Relaxed structures from a DFT study of the gas-phase reaction CoCp(CO)2 + Si(NH2)4 → Co(NHSi(NH2)3)(CO)2 + CpH; second reactant: a molecular model of an amino group, surface modeled: silicon nitride

They can include metastable forms and fragments. Learned potentials proposed many of the starting structures.

The products' complex (7 C, 1 Co, 13 H, 4 N, 2 O and 1 Si atoms, singlet), relaxed in ωB97X-D3(BJ):
28
pbc="F F F"
Co 0.893 -1.444 -1.289
C -2.461 0.886 1.004
H -2.964 1.722 0.515
C -2.252 -0.458 0.366
H -3.204 -0.932 0.066
C -1.545 -1.24 1.437
H -1.24 -2.283 1.331
C -1.358 -0.451 2.519
H -0.876 -0.741 3.456
C -1.933 0.88 2.248
H -1.928 1.714 2.954
C 0.352 -2.204 -2.767
O -0.011 -2.652 -3.754
C 1.231 -2.953 -0.456
O 1.444 -3.92 0.122
N 0.55 0.268 -1.971
H 0.255 0.555 -2.887
H -1.637 -0.381 -0.552
Si 1.346 1.155 -0.796
N 0.617 2.399 0.132
H 0.653 3.35 -0.203
H -0.253 2.21 0.609
N 2.862 1.788 -1.258
H 3.386 2.447 -0.707
H 3.377 1.412 -2.036
N 1.483 -0.294 0.26
H 2.404 -0.472 0.642
H 0.806 -0.359 1.015
